Relaxed surfaces of YZrGa3 (Cmcm)

Miller indices refer to the conventional cell with roughly a = 4.0 Å, b = 25.1 Å, c = 4.1 Å. A slab's termination, or an adsorbate's site, needn't be the most stable one. Unless it was free, the lattice is the bulk crystal's, which may come from another functional.

A (131) slab with Ga6Y4 beyond the crystal's formula (24 Ga, 10 Y and 6 Zr atoms), relaxed in r2SCAN:
40
Lattice="5.6879 0 0 -1.4156 13.1486 0 0 0 24.4697" pbc="T T F"
Ga 3.22 2.083 7.648
Ga 1.983 6.294 7.713
Y 4.908 6.96 7.802
Ga 3.321 11.286 7.892
Y 0.679 3.435 8.091
Y 0.689 12.538 8.244
Ga 4.943 0.55 8.431
Ga 3.52 4.424 8.392
Zr 2.203 8.916 8.76
Ga -0.714 9.687 8.801
Ga 0.72 1.277 10.274
Ga 4.957 5.402 10.323
Zr 2.155 6.021 10.546
Ga 0.753 10.52 10.596
Y 3.587 2.463 10.786
Y 3.598 11.657 11.004
Ga 0.702 3.555 11.175
Zr -0.716 8.077 11.259
Ga 0.681 12.802 11.389
Ga 2.112 8.635 11.538
Ga 2.16 4.514 12.932
Ga 3.592 0.347 13.08
Zr 4.988 5.072 13.21
Ga 3.571 9.594 13.294
Y 0.674 1.491 13.466
Y 0.685 10.686 13.684
Ga 3.519 2.628 13.874
Zr 2.117 7.127 13.924
Ga -0.685 7.747 14.147
Ga 3.552 11.872 14.196
Ga 4.986 3.462 15.669
Zr 2.069 4.232 15.71
Ga -0.67 12.598 16.039
Ga 0.753 8.724 16.078
Y 3.584 0.61 16.225
Y 3.593 9.714 16.379
Ga 0.951 1.862 16.577
Y -0.636 6.189 16.668
Ga 2.29 6.855 16.757
Ga 1.052 11.065 16.821

A (131) slab with Ga18Y12 beyond the crystal's formula (48 Ga, 22 Y and 10 Zr atoms), relaxed in r2SCAN:
80
Lattice="11.3759 0 0 -1.4156 13.1486 0 0 0 24.4697" pbc="T T F"
Ga 3.222 2.079 7.661
Ga 8.922 2.089 7.661
Ga 1.942 6.147 7.659
Ga 7.658 6.263 7.728
Y 4.91 6.925 7.779
Y 10.568 6.917 7.788
Ga 3.417 11.395 7.814
Ga 8.987 11.296 7.893
Y 0.668 3.398 8.098
Y 6.379 3.436 8.097
Y 6.377 12.563 8.234
Y 0.7 12.551 8.251
Ga 4.977 0.597 8.438
Ga 10.64 0.551 8.439
Ga 3.529 4.396 8.41
Ga 9.203 4.412 8.429
Y 2.139 8.941 8.545
Zr 7.863 8.916 8.727
Ga 5.033 9.709 8.725
Ga -0.801 9.684 8.846
Ga 0.722 1.279 10.294
Ga 6.42 1.296 10.295
Ga 4.961 5.404 10.318
Ga 10.656 5.4 10.337
Zr 2.165 5.985 10.545
Zr 7.855 6.013 10.569
Ga 0.73 10.519 10.599
Ga 6.443 10.527 10.572
Y 3.59 2.456 10.798
Y 9.281 2.466 10.81
Y 3.597 11.666 10.973
Y 9.278 11.665 11.009
Ga 0.712 3.557 11.206
Ga 6.397 3.563 11.19
Zr 4.994 8.082 11.241
Zr -0.715 8.067 11.271
Ga 0.667 12.797 11.403
Ga 6.367 12.801 11.387
Ga 2.108 8.628 11.505
Ga 7.802 8.643 11.512
Ga 2.164 4.52 12.965
Ga 7.846 4.506 12.958
Ga 9.281 0.347 13.083
Ga 3.605 0.351 13.067
Zr 4.987 5.081 13.199
Zr 10.654 5.067 13.229
Ga 3.561 9.591 13.263
Ga 9.252 9.585 13.28
Y 0.676 1.483 13.497
Y 6.37 1.484 13.46
Y 0.682 10.692 13.672
Y 6.368 10.683 13.66
Ga 3.543 2.63 13.871
Ga 9.205 2.622 13.898
Zr 7.793 7.136 13.901
Zr 2.107 7.164 13.925
Ga 4.993 7.748 14.133
Ga -0.689 7.744 14.152
Ga 3.55 11.87 14.175
Ga 9.228 11.852 14.175
Ga 5.073 3.465 15.623
Ga 10.616 3.439 15.745
Zr 7.785 4.232 15.743
Y 2.134 4.207 15.925
Ga 6.445 8.737 16.04
Ga -0.705 12.551 16.032
Ga 5.008 12.598 16.031
Ga 0.743 8.753 16.059
Y 3.572 0.598 16.218
Y 9.271 0.586 16.236
Y 9.269 9.712 16.373
Y 3.604 9.751 16.371
Ga 6.661 1.852 16.576
Ga 0.855 1.754 16.656
Y -0.638 6.224 16.69
Y 5.08 6.231 16.682
Ga 7.99 6.885 16.742
Ga 2.33 7.002 16.811
Ga 1.051 11.069 16.809
Ga 6.726 11.06 16.809

A (131) slab with Ga6Y4 beyond the crystal's formula (48 Ga, 18 Y and 14 Zr atoms), relaxed in r2SCAN:
80
Lattice="11.3759 0 0 -1.4156 13.1486 0 0 0 24.4697" pbc="T T F"
Ga 3.241 2.11 7.667
Ga 8.905 2.098 7.651
Ga 7.613 6.331 7.716
Ga 2.123 6.353 7.673
Y -0.723 6.953 7.807
Ga 3.328 11.295 7.929
Ga 9.024 11.302 7.887
Y 0.692 3.452 8.093
Y 6.375 3.471 8.106
Zr 4.96 6.925 8.161
Y 6.388 12.544 8.248
Y 0.698 12.56 8.234
Ga 10.631 0.565 8.43
Ga 3.569 4.471 8.36
Ga 9.208 4.453 8.373
Ga 4.945 0.559 8.453
Zr 7.88 8.929 8.749
Ga 5.027 9.65 8.702
Zr 2.269 8.894 8.758
Ga -0.706 9.692 8.78
Ga 0.732 1.286 10.263
Ga 6.416 1.274 10.281
Ga 10.633 5.403 10.318
Ga 4.937 5.368 10.413
Zr 2.144 6.032 10.54
Zr 7.807 6.016 10.539
Ga 0.763 10.524 10.575
Ga 6.426 10.511 10.585
Y 3.59 2.459 10.798
Y 9.279 2.471 10.786
Y 3.602 11.647 11.016
Y 9.288 11.668 10.992
Ga 6.402 3.538 11.197
Ga 0.708 3.568 11.156
Zr -0.712 8.089 11.221
Zr 4.973 8.072 11.254
Ga 0.678 12.802 11.39
Ga 6.369 12.793 11.394
Ga 2.124 8.641 11.538
Ga 7.81 8.633 11.529
Ga 2.149 4.507 12.932
Ga 7.838 4.516 12.94
Ga 3.595 0.347 13.079
Ga 9.279 0.356 13.076
Zr 4.985 5.06 13.249
Zr 10.675 5.077 13.215
Ga 3.564 9.581 13.313
Ga 9.246 9.61 13.273
Y 0.671 1.502 13.454
Y 6.361 1.48 13.478
Y 0.683 10.69 13.672
Y 6.37 10.678 13.684
Ga 3.509 2.625 13.895
Ga 9.222 2.638 13.885
Zr 2.128 7.116 13.929
Zr 7.842 7.132 13.931
Ga -0.664 7.781 14.057
Ga 5.015 7.746 14.151
Ga 3.54 11.863 14.207
Ga 9.232 11.875 14.188
Ga 4.979 3.456 15.69
Zr 7.768 4.219 15.721
Zr 2.003 4.254 15.712
Ga 10.622 3.499 15.767
Ga -0.672 12.59 16.016
Ga 5.017 12.583 16.04
Ga 0.703 8.677 16.109
Ga 6.441 8.696 16.097
Y 3.574 0.589 16.236
Y 9.26 0.604 16.221
Zr 10.688 6.224 16.309
Y 3.58 9.697 16.377
Y 9.273 9.678 16.363
Ga 0.944 1.854 16.541
Ga 6.624 1.847 16.583
Y 4.995 6.196 16.663
Ga 2.149 6.796 16.797
Ga 8.035 6.818 16.754
Ga 1.031 11.038 16.803
Ga 6.743 11.05 16.818

A (131) slab with Ga12Y8 beyond the crystal's formula (48 Ga, 20 Y and 12 Zr atoms), relaxed in r2SCAN:
80
Lattice="11.3759 0 0 -1.4156 13.1486 0 0 0 24.4697" pbc="T T F"
Ga 2.072 6.199 7.631
Ga 3.23 2.104 7.686
Ga 8.914 2.101 7.661
Ga 7.607 6.306 7.718
Y 10.611 6.913 7.791
Ga 3.429 11.412 7.847
Ga 9 11.313 7.884
Y 0.683 3.434 8.106
Y 6.384 3.476 8.117
Zr 4.97 6.892 8.143
Y 0.71 12.569 8.24
Y 6.385 12.565 8.24
Ga 10.64 0.569 8.435
Ga 3.582 4.44 8.388
Ga 9.2 4.439 8.405
Ga 4.98 0.612 8.46
Y 2.189 8.937 8.525
Ga 5.072 9.668 8.639
Zr 7.869 8.926 8.721
Ga -0.78 9.696 8.813
Ga 0.736 1.292 10.278
Ga 6.433 1.295 10.302
Ga 10.644 5.404 10.333
Ga 4.942 5.368 10.412
Zr 2.155 5.998 10.552
Zr 7.816 6.01 10.553
Ga 0.736 10.525 10.582
Ga 6.422 10.514 10.559
Y 3.594 2.456 10.811
Y 9.284 2.476 10.808
Y 3.597 11.663 10.987
Y 9.277 11.675 10.994
Ga 6.411 3.546 11.217
Ga 0.72 3.571 11.191
Zr -0.715 8.082 11.229
Zr 4.992 8.071 11.236
Ga 0.668 12.801 11.399
Ga 6.367 12.791 11.393
Ga 2.117 8.638 11.496
Ga 7.806 8.637 11.506
Ga 2.156 4.51 12.974
Ga 7.843 4.511 12.964
Ga 3.605 0.347 13.071
Ga 9.282 0.358 13.077
Zr 4.987 5.067 13.241
Zr 10.656 5.078 13.234
Ga 3.552 9.578 13.279
Ga 9.238 9.602 13.253
Y 0.675 1.485 13.483
Y 6.372 1.474 13.476
Y 0.678 10.693 13.659
Y 6.364 10.672 13.662
Ga 3.537 2.624 13.888
Ga 9.227 2.635 13.911
Zr 7.833 7.138 13.917
Zr 2.117 7.15 13.918
Ga 5.005 7.745 14.137
Ga -0.67 7.781 14.057
Ga 3.537 11.857 14.191
Ga 9.216 11.853 14.167
Ga 5.053 3.453 15.657
Zr 7.779 4.223 15.749
Ga 10.576 3.481 15.83
Y 2.083 4.212 15.944
Ga -0.708 12.537 16.009
Ga 5.008 12.58 16.034
Ga 0.69 8.709 16.081
Ga 6.448 8.709 16.064
Y 3.562 0.58 16.23
Y 9.263 0.584 16.229
Zr 10.678 6.256 16.327
Y 3.589 9.714 16.364
Y 9.264 9.673 16.352
Ga 0.843 1.737 16.622
Ga 6.648 1.836 16.586
Y 5.037 6.236 16.679
Ga 8.041 6.843 16.752
Ga 2.2 6.95 16.839
Ga 1.042 11.044 16.784
Ga 6.735 11.047 16.809

A (131) slab with Ga12Y8 beyond the crystal's formula (24 Ga, 12 Y and 4 Zr atoms), relaxed in r2SCAN:
40
Lattice="5.6879 0 0 -1.4156 13.1486 0 0 0 24.4697" pbc="T T F"
Ga 3.235 2.089 7.667
Ga 1.947 6.13 7.667
Y 4.894 6.886 7.769
Ga 3.39 11.408 7.812
Y 0.679 3.402 8.108
Y 0.696 12.575 8.236
Ga 3.527 4.387 8.447
Ga 4.978 0.601 8.452
Y 2.116 8.939 8.507
Ga -0.76 9.719 8.779
Ga 0.732 1.298 10.316
Ga 4.972 5.404 10.334
Zr 2.176 5.976 10.565
Ga 0.732 10.526 10.575
Y 3.593 2.459 10.822
Y 3.587 11.674 10.975
Ga 0.719 3.565 11.22
Zr -0.695 8.078 11.248
Ga 0.669 12.796 11.397
Ga 2.112 8.635 11.479
Ga 2.16 4.514 12.991
Ga 3.603 0.353 13.073
Zr 4.968 5.071 13.222
Ga 3.554 9.584 13.25
Y 0.685 1.475 13.494
Y 0.68 10.689 13.648
Ga 3.54 2.623 13.895
Zr 2.096 7.173 13.905
Ga -0.699 7.745 14.135
Ga 3.541 11.851 14.154
Ga 5.032 3.43 15.691
Y 2.156 4.209 15.962
Ga 0.746 8.761 16.023
Ga -0.706 12.548 16.018
Y 3.576 0.573 16.233
Y 3.593 9.746 16.362
Ga 0.882 1.741 16.658
Y -0.621 6.263 16.701
Ga 2.325 7.018 16.802
Ga 1.037 11.059 16.803

A (131) slab (24 Ga, 8 Y and 8 Zr atoms), relaxed in r2SCAN:
40
Lattice="5.6879 0 0 -1.4156 13.1486 0 0 0 24.4697" pbc="T T F"
Ga 3.235 2.125 7.673
Ga 2.022 6.372 7.707
Ga 3.351 11.304 7.918
Y 0.692 3.486 8.108
Zr -0.696 6.917 8.146
Y 0.713 12.556 8.236
Ga 3.565 4.497 8.347
Ga 4.946 0.571 8.446
Zr 2.247 8.91 8.744
Ga -0.65 9.641 8.672
Ga 0.741 1.281 10.267
Ga 4.93 5.374 10.403
Zr 2.112 6.026 10.545
Ga 0.744 10.513 10.561
Y 3.594 2.466 10.8
Y 3.599 11.66 11.001
Ga 0.723 3.548 11.181
Zr -0.714 8.084 11.218
Ga 0.681 12.793 11.39
Ga 2.13 8.643 11.525
Ga 2.142 4.506 12.944
Ga 3.591 0.355 13.08
Zr 4.986 5.065 13.252
Ga 3.55 9.6 13.289
Y 0.673 1.488 13.469
Y 0.678 10.683 13.67
Ga 3.528 2.636 13.909
Zr 2.16 7.122 13.924
Ga -0.658 7.774 14.066
Ga 3.532 11.867 14.203
Zr 2.025 4.239 15.725
Ga 4.922 3.507 15.798
Ga -0.674 12.578 16.024
Ga 0.708 8.652 16.123
Y 3.559 0.593 16.233
Zr 4.968 6.232 16.324
Y 3.58 9.663 16.362
Ga 0.922 1.845 16.551
Ga 2.25 6.776 16.763
Ga 1.037 11.024 16.797

A (131) slab with Ga18Y12 beyond the crystal's formula (48 Ga, 22 Y and 10 Zr atoms), relaxed in r2SCAN:
80
Lattice="11.3759 0 0 -1.4156 13.1486 0 0 0 24.4697" pbc="T T F"
Ga 2.093 6.185 7.634
Ga 3.239 2.109 7.693
Ga 8.913 2.104 7.664
Ga 7.564 6.161 7.678
Y -0.734 6.881 7.784
Ga 3.397 11.418 7.849
Ga 9.086 11.429 7.807
Y 0.692 3.441 8.121
Y 6.366 3.422 8.13
Zr 4.955 6.856 8.131
Y 0.7 12.591 8.229
Y 6.387 12.581 8.243
Ga 3.582 4.427 8.419
Ga 9.206 4.422 8.416
Ga 4.975 0.609 8.478
Ga 10.661 0.623 8.455
Y 2.152 8.935 8.49
Y 7.813 8.948 8.495
Ga -0.739 9.733 8.745
Ga 4.956 9.684 8.725
Ga 0.743 1.313 10.304
Ga 6.427 1.295 10.326
Ga 10.634 5.406 10.337
Ga 4.94 5.362 10.431
Zr 2.154 5.993 10.565
Zr 7.812 5.981 10.557
Ga 0.737 10.533 10.562
Ga 6.406 10.516 10.57
Y 3.592 2.459 10.833
Y 9.279 2.471 10.817
Y 3.589 11.664 10.987
Y 9.275 11.684 10.96
Ga 6.416 3.548 11.246
Ga 0.722 3.581 11.207
Zr -0.696 8.092 11.207
Zr 4.993 8.064 11.239
Ga 0.668 12.801 11.394
Ga 6.355 12.786 11.404
Ga 2.12 8.642 11.472
Ga 7.807 8.635 11.468
Ga 2.153 4.506 12.997
Ga 7.841 4.514 13.001
Ga 3.604 0.347 13.075
Ga 9.293 0.362 13.066
Zr 10.655 5.084 13.231
Ga 9.232 9.601 13.224
Zr 4.968 5.057 13.263
Ga 3.55 9.567 13.263
Y 0.683 1.484 13.483
Y 6.373 1.465 13.51
Y 0.68 10.69 13.637
Y 6.369 10.678 13.653
Ga 3.536 2.616 13.908
Ga 9.242 2.633 13.9
Zr 2.118 7.156 13.905
Zr 7.836 7.167 13.913
Ga -0.667 7.786 14.039
Ga 5.015 7.743 14.132
Ga 9.221 11.854 14.144
Ga 3.53 11.836 14.166
Ga 5.011 3.415 15.725
Ga 10.692 3.465 15.745
Y 2.12 4.214 15.98
Y 7.836 4.201 15.974
Ga -0.702 12.539 15.992
Ga 4.987 12.526 16.015
Ga 0.69 8.722 16.051
Ga 6.443 8.727 16.053
Y 3.572 0.557 16.241
Y 9.261 0.568 16.226
Zr 10.693 6.292 16.339
Y 3.581 9.708 16.349
Y 9.283 9.726 16.34
Ga 0.876 1.73 16.621
Ga 6.562 1.719 16.662
Y 5.007 6.268 16.686
Ga 2.179 6.963 16.836
Ga 8.084 6.987 16.791
Ga 1.033 11.04 16.776
Ga 6.735 11.044 16.806

A (131) slab with Ga8Y2 beyond the crystal's formula (50 Ga, 16 Y and 14 Zr atoms), relaxed in r2SCAN:
80
Lattice="11.3759 0 0 -1.4156 13.1486 0 0 0 24.4697" pbc="T T F"
Ga 8.954 2.153 7.641
Ga 2.17 6.411 7.582
Ga 3.173 2.095 7.675
Ga 7.382 6.211 7.791
Ga 9.034 11.239 7.845
Ga 3.357 11.305 7.911
Y 6.338 3.411 8.082
Y 0.637 3.51 8.085
Zr 4.844 6.98 8.081
Y 0.712 12.518 8.223
Y 6.407 12.564 8.253
Ga 10.635 0.529 8.418
Ga 4.95 0.57 8.416
Ga 3.492 4.461 8.374
Ga 9.15 4.532 8.437
Ga 0.025 7.033 8.681
Zr 2.265 8.917 8.743
Zr 7.87 8.895 8.733
Ga -0.697 9.596 8.749
Ga 5.056 9.663 8.686
Ga 0.76 1.286 10.214
Ga 6.383 1.256 10.297
Ga 4.96 5.376 10.327
Ga 10.567 5.361 10.396
Zr 2.183 6.034 10.588
Zr 7.801 6.029 10.603
Ga 0.743 10.513 10.569
Ga 6.43 10.508 10.578
Y 3.597 2.47 10.8
Y 9.286 2.46 10.782
Y 3.606 11.629 11.024
Y 9.275 11.649 10.989
Ga 0.715 3.555 11.139
Ga 6.406 3.537 11.171
Zr 4.967 8.06 11.241
Zr -0.678 8.07 11.312
Ga 0.663 12.797 11.396
Ga 6.387 12.796 11.373
Ga 2.142 8.672 11.533
Ga 7.833 8.659 11.504
Ga 2.13 4.476 12.937
Ga 7.815 4.489 12.965
Ga 3.61 0.352 13.074
Ga 9.261 0.352 13.096
Zr 4.95 5.079 13.157
Zr 10.681 5.089 13.228
Ga 3.557 9.593 13.331
Ga 9.242 9.612 13.299
Y 0.667 1.519 13.445
Y 6.374 1.499 13.481
Y 0.676 10.679 13.67
Y 6.363 10.688 13.688
Ga 3.53 2.636 13.9
Ga 9.218 2.641 13.892
Zr 2.089 7.115 13.882
Zr 7.847 7.12 13.867
Ga -0.688 7.773 14.143
Ga 5.081 7.788 14.074
Ga 9.265 11.893 14.173
Ga 3.513 11.862 14.256
Ga 4.97 3.553 15.721
Zr 2.007 4.231 15.726
Zr 7.778 4.254 15.736
Ga 10.592 3.486 15.784
Ga 4.248 6.116 15.789
Ga 6.498 8.616 16.033
Ga 0.781 8.688 16.095
Ga -0.678 12.578 16.054
Ga 5.014 12.619 16.052
Y 3.56 0.63 16.247
Y 9.241 0.584 16.217
Zr -0.571 6.169 16.388
Y 3.636 9.639 16.385
Y 9.31 9.737 16.388
Ga 0.916 1.844 16.559
Ga 6.615 1.909 16.624
Ga 8.267 6.938 16.679
Ga 6.695 10.996 16.829
Ga 1.1 11.053 16.795
Ga 2.102 6.737 16.888

A (131) slab with GaYZr beyond the crystal's formula (46 Ga, 16 Y and 16 Zr atoms), relaxed in r2SCAN:
78
Lattice="11.3759 0 0 -1.4156 13.1486 0 0 0 24.4697" pbc="T T F"
Ga 8.903 2.117 7.68
Ga 2.047 6.396 7.701
Ga 7.741 6.365 7.69
Ga 3.394 11.363 7.882
Ga 9.026 11.308 7.957
Y 6.385 3.537 8.123
Zr 5.025 6.924 8.146
Y 0.738 3.538 8.179
Zr -0.673 6.909 8.153
Y 6.374 12.561 8.213
Ga 10.737 0.61 8.299
Ga 9.284 4.491 8.327
Y 0.71 12.437 8.329
Ga 3.554 4.505 8.393
Ga 4.754 0.624 8.526
Zr 7.934 8.894 8.747
Zr 2.256 8.953 8.744
Ga -0.647 9.637 8.688
Ga 5.052 9.65 8.658
Ga 6.445 1.298 10.199
Ga 0.671 1.247 10.293
Ga 4.935 5.387 10.405
Ga 10.613 5.362 10.412
Zr 7.797 6.029 10.535
Zr 2.106 6.023 10.566
Ga 0.705 10.48 10.638
Ga 6.444 10.524 10.555
Y 3.57 2.442 10.694
Y 9.267 2.468 10.811
Y 3.592 11.642 11.001
Y 9.281 11.656 11.022
Ga 0.724 3.53 11.177
Ga 6.403 3.55 11.176
Zr -0.706 8.057 11.236
Zr 4.978 8.103 11.207
Ga 0.683 12.792 11.389
Ga 6.365 12.807 11.377
Ga 7.826 8.645 11.53
Ga 2.144 8.651 11.52
Ga 2.128 4.498 12.95
Ga 7.822 4.503 12.94
Ga 9.283 0.341 13.093
Ga 3.59 0.357 13.08
Zr 4.978 5.091 13.234
Zr 10.671 5.046 13.263
Ga 3.548 9.619 13.293
Ga 9.245 9.599 13.293
Y 6.367 1.492 13.448
Y 0.68 1.506 13.469
Y 6.382 10.681 13.659
Ga 3.567 2.668 13.831
Y 0.702 10.707 13.776
Ga 9.204 2.625 13.915
Zr 2.166 7.125 13.904
Zr 7.851 7.119 13.935
Ga -0.663 7.762 14.065
Ga 5.036 7.787 14.058
Ga 3.601 11.901 14.176
Ga 9.203 11.851 14.271
Zr 2.016 4.196 15.726
Zr 7.714 4.255 15.723
Ga 4.92 3.511 15.781
Ga 10.596 3.499 15.811
Ga -0.482 12.524 15.943
Y 3.562 0.712 16.141
Ga 0.719 8.643 16.077
Ga 6.365 8.658 16.143
Ga 4.911 12.539 16.17
Y 9.274 0.588 16.257
Zr 4.946 6.239 16.317
Zr 10.623 6.225 16.324
Y 3.534 9.611 16.291
Y 9.263 9.611 16.347
Ga 6.622 1.84 16.513
Ga 0.879 1.785 16.587
Ga 2.225 6.752 16.769
Ga 7.907 6.783 16.779
Ga 6.745 11.032 16.79

A (131) slab with GaYZr beyond the crystal's formula (46 Ga, 16 Y and 16 Zr atoms), relaxed in r2SCAN:
78
Lattice="5.6879 0 0 2.8568 26.2972 0 0 0 24.4697" pbc="T T F"
Ga 2.092 6.348 7.661
Ga 1.812 15.277 7.674
Ga 6.292 19.549 7.719
Ga 3.351 11.301 7.935
Ga 7.647 24.521 7.915
Y 4.962 16.647 8.112
Zr 3.563 20.092 8.141
Y 0.753 3.567 8.198
Zr 5.07 6.89 8.157
Y 6.398 12.562 8.235
Ga 2.143 17.657 8.343
Y 4.973 25.617 8.318
Ga 4.824 0.683 8.416
Ga 3.603 4.48 8.397
Ga 3.53 13.722 8.443
Zr 2.268 8.887 8.728
Ga 5.05 9.628 8.668
Ga 3.631 22.813 8.665
Zr 6.515 22.096 8.753
Ga 0.7 1.269 10.236
Ga 5.015 14.429 10.264
Ga 4.945 5.379 10.431
Ga 3.512 18.526 10.39
Zr 2.107 6.02 10.54
Ga 6.449 10.511 10.547
Zr 6.385 19.173 10.555
Ga 4.976 23.644 10.63
Y 3.562 2.44 10.703
Y 2.176 15.618 10.803
Y 3.606 11.66 11.009
Y 7.851 24.8 11.008
Ga 0.722 3.533 11.19
Zr 4.994 8.085 11.234
Ga 4.991 16.699 11.176
Zr 3.538 21.233 11.203
Ga 6.368 12.789 11.391
Ga 4.95 25.953 11.381
Ga 2.149 8.64 11.516
Ga 6.395 21.801 11.529
Ga 2.15 4.496 12.941
Ga 6.396 17.657 12.954
Ga 3.595 0.344 13.089
Ga 2.176 13.508 13.078
Zr 3.551 18.212 13.236
Zr 5.006 5.064 13.267
Ga 3.554 9.598 13.294
Ga 7.823 22.764 13.28
Y 0.694 1.497 13.462
Y 4.939 14.637 13.461
Y 6.369 10.679 13.667
Ga 3.569 2.653 13.84
Y 4.983 23.857 13.767
Zr 2.159 7.124 13.915
Ga 2.096 15.786 13.922
Zr 6.438 20.277 13.929
Ga 3.599 20.918 14.039
Ga 5.033 7.771 14.08
Ga 3.53 11.868 14.206
Ga 7.845 25.028 14.234
Zr 2.03 4.201 15.716
Zr 6.277 17.41 15.741
Ga 4.914 3.484 15.805
Ga 3.495 16.669 15.802
Ga 5.014 12.576 16.026
Ga 6.401 8.64 16.127
Ga 4.942 21.817 16.073
Ga 3.721 25.614 16.054
Y 3.571 0.68 16.151
Y 2.146 13.735 16.235
Zr 4.981 6.205 16.329
Zr 3.475 19.407 16.312
Y 7.791 22.73 16.272
Y 3.583 9.65 16.358
Ga 5.194 14.996 16.535
Ga 0.898 1.776 16.554
Ga 2.253 6.748 16.751
Ga 6.733 11.02 16.795
Ga 6.453 19.949 16.809

A (131) slab with Ga8Y2 beyond the crystal's formula (26 Ga, 8 Y and 6 Zr atoms), relaxed in r2SCAN:
40
Lattice="5.6879 0 0 -1.4156 13.1486 0 0 0 24.4697" pbc="T T F"
Ga 3.229 2.068 7.614
Ga 3.485 11.276 7.825
Y 0.599 3.404 8.094
Ga 3.621 6.736 8.098
Y 0.798 12.475 8.233
Ga 5.04 0.545 8.322
Ga 0.408 7.072 8.44
Ga 3.358 4.303 8.544
Ga -0.539 9.577 8.605
Zr 2.285 9.057 8.827
Ga 0.7 1.242 10.268
Ga 4.948 5.407 10.302
Zr 2.124 6.018 10.547
Ga 0.72 10.491 10.613
Y 3.623 2.4 10.809
Y 3.592 11.627 11.021
Ga 0.719 3.539 11.13
Zr -0.75 8.053 11.271
Ga 0.714 12.799 11.348
Ga 2.113 8.652 11.565
Ga 2.159 4.497 12.905
Ga 3.559 0.35 13.122
Zr 5.022 5.095 13.199
Ga 3.553 9.61 13.339
Y 0.68 1.522 13.448
Y 0.649 10.748 13.661
Ga 3.552 2.657 13.857
Zr 2.148 7.13 13.923
Ga -0.676 7.742 14.167
Ga 3.572 11.907 14.202
Zr 1.987 4.091 15.643
Ga 4.811 3.572 15.865
Ga 0.915 8.845 15.925
Ga 3.864 6.077 16.03
Ga -0.768 12.603 16.148
Y 3.475 0.673 16.237
Ga 0.651 6.413 16.372
Y 3.673 9.744 16.376
Ga 0.787 1.873 16.644
Ga 1.043 11.081 16.856

A (131) slab with Ga6Zr4 beyond the crystal's formula (48 Ga, 14 Y and 18 Zr atoms), relaxed in r2SCAN:
80
Lattice="11.3759 0 0 -1.4156 13.1486 0 0 0 24.4697" pbc="T T F"
Ga 8.952 2.12 7.629
Ga 3.042 2.118 7.736
Ga 1.97 6.28 7.716
Ga 7.765 6.34 7.71
Ga 3.341 11.308 7.916
Ga 9.024 11.303 7.913
Y 6.411 3.489 8.125
Zr -0.679 6.881 8.153
Zr 5.03 6.882 8.161
Y 0.688 12.519 8.23
Y 6.386 12.575 8.23
Ga 9.347 4.449 8.332
Ga 4.898 0.595 8.413
Ga 10.635 0.579 8.445
Zr 0.755 3.587 8.405
Ga 3.543 4.473 8.364
Ga 5.032 9.629 8.64
Zr 2.242 8.88 8.716
Zr 7.919 8.9 8.731
Ga -0.662 9.622 8.665
Ga 0.775 1.317 10.22
Ga 6.401 1.275 10.259
Ga 4.931 5.36 10.42
Ga 10.621 5.37 10.431
Zr 7.792 6.017 10.531
Ga 0.732 10.509 10.547
Ga 6.427 10.512 10.547
Zr 2.126 6.016 10.57
Y 3.59 2.476 10.826
Y 9.285 2.458 10.796
Y 3.584 11.659 10.989
Y 9.285 11.671 10.986
Ga 6.424 3.536 11.193
Ga 0.715 3.554 11.221
Zr -0.709 8.082 11.228
Zr 4.97 8.073 11.181
Ga 0.682 12.803 11.381
Ga 6.346 12.789 11.402
Ga 2.127 8.647 11.493
Ga 7.811 8.637 11.518
Ga 2.145 4.502 12.977
Ga 7.837 4.512 12.951
Ga 3.591 0.346 13.089
Ga 9.302 0.36 13.067
Zr 4.982 5.066 13.242
Ga 3.558 9.595 13.249
Zr 10.678 5.076 13.289
Ga 9.224 9.613 13.277
Y 0.688 1.49 13.481
Y 6.363 1.478 13.483
Y 0.682 10.672 13.644
Y 6.363 10.691 13.674
Ga 3.541 2.639 13.922
Ga 9.221 2.636 13.923
Zr 2.146 7.133 13.9
Zr 7.857 7.131 13.939
Ga -0.659 7.789 14.05
Ga 5.028 7.778 14.039
Ga 3.497 11.831 14.25
Ga 9.247 11.873 14.211
Zr 7.729 4.248 15.739
Ga 4.935 3.526 15.805
Ga 10.616 3.519 15.83
Zr 2.03 4.269 15.753
Ga 5.013 12.57 16.024
Ga 0.73 8.675 16.105
Ga 6.302 8.699 16.138
Zr 3.518 9.562 16.065
Ga -0.625 12.554 16.057
Y 3.584 0.629 16.24
Y 9.263 0.574 16.24
Zr 4.952 6.268 16.316
Zr 10.618 6.267 16.309
Y 9.237 9.659 16.345
Ga 0.931 1.841 16.554
Ga 6.624 1.846 16.557
Ga 1.231 11.031 16.734
Ga 7.884 6.809 16.759
Ga 2.302 6.869 16.754
Ga 6.696 11.029 16.841
